Relaxed structures: Fm-3m Pt(110) on Pm-3m YbIn(110)

2 cells of Pt(110) on 1 of YbIn(110), with [001] along [001]; the film is strained by −4.9% and −4.9% in the plane and +9.8% along its normal. The learned potential PET-MAD placed the film on the substrate, for up to three pairs of terminations. DFT then relaxed up to 6 Å on each side of the interface, with the rest of the substrate held and the rest of the film rigid, and the same atoms of each slab alone.

The interface (5 In, 18 Pt and 5 Yb atoms), relaxed in r2SCAN+rVV10:
28
Lattice="3.7409 0 0 0 5.2905 0 0 0 40.32" pbc="T T F"
Yb 0 0.006 7.459
In 1.866 2.654 7.836
In 1.872 0.003 10.205
Yb 3.74 2.647 10.511
Yb 0 0 13.14
In 1.87 2.645 13.14
Yb 0.003 2.609 15.768
In 1.873 5.261 15.963
In 1.876 2.763 18.313
Yb 0.007 0.121 18.911
Pt 1.878 4.084 20.647
Pt 1.879 1.452 20.652
Pt 0.008 0.124 22.109
Pt 0.008 2.769 22.164
Pt 1.879 1.446 23.663
Pt 1.879 4.095 23.663
Pt 0.009 0.126 25.183
Pt 0.009 2.772 25.2
Pt 1.879 1.449 26.727
Pt 1.879 4.095 26.727
Pt 0.007 0.126 28.262
Pt 0.007 2.772 28.262
Pt 1.877 1.448 29.809
Pt 1.877 4.093 29.809
Pt 0.009 0.122 31.368
Pt 0.009 2.767 31.368
Pt 1.88 1.442 32.776
Pt 1.88 4.088 32.776

The slab of Pm-3m YbIn(110) alone (5 In and 5 Yb atoms), relaxed in r2SCAN+rVV10:
10
Lattice="3.7409 0 0 0 5.2905 0 0 0 25.6" pbc="T T F"
Yb 0 0.006 7.136
In 1.866 2.654 7.513
In 1.872 0.003 9.882
Yb 3.74 2.647 10.188
Yb 0 0 12.818
In 1.87 2.645 12.818
Yb 0.003 2.604 15.499
In 1.873 5.246 15.537
In 1.875 2.585 18.184
Yb 0.005 5.227 18.216

The strained slab of Fm-3m Pt(110) alone (18 Pt atoms), relaxed in r2SCAN+rVV10:
18
Lattice="3.7409 0 0 0 5.2905 0 0 0 25.6" pbc="T T F"
Pt 1.885 1.45 6.774
Pt 1.885 4.095 6.774
Pt 0.015 0.128 8.18
Pt 0.015 2.773 8.18
Pt 1.885 1.452 9.734
Pt 1.885 4.098 9.734
Pt 0.015 0.131 11.265
Pt 0.015 2.776 11.265
Pt 1.885 1.454 12.8
Pt 1.885 4.1 12.8
Pt 0.013 0.131 14.335
Pt 0.013 2.777 14.335
Pt 1.883 1.453 15.883
Pt 1.883 4.098 15.883
Pt 0.015 0.127 17.441
Pt 0.015 2.772 17.441
Pt 1.886 1.448 18.849
Pt 1.886 4.093 18.849
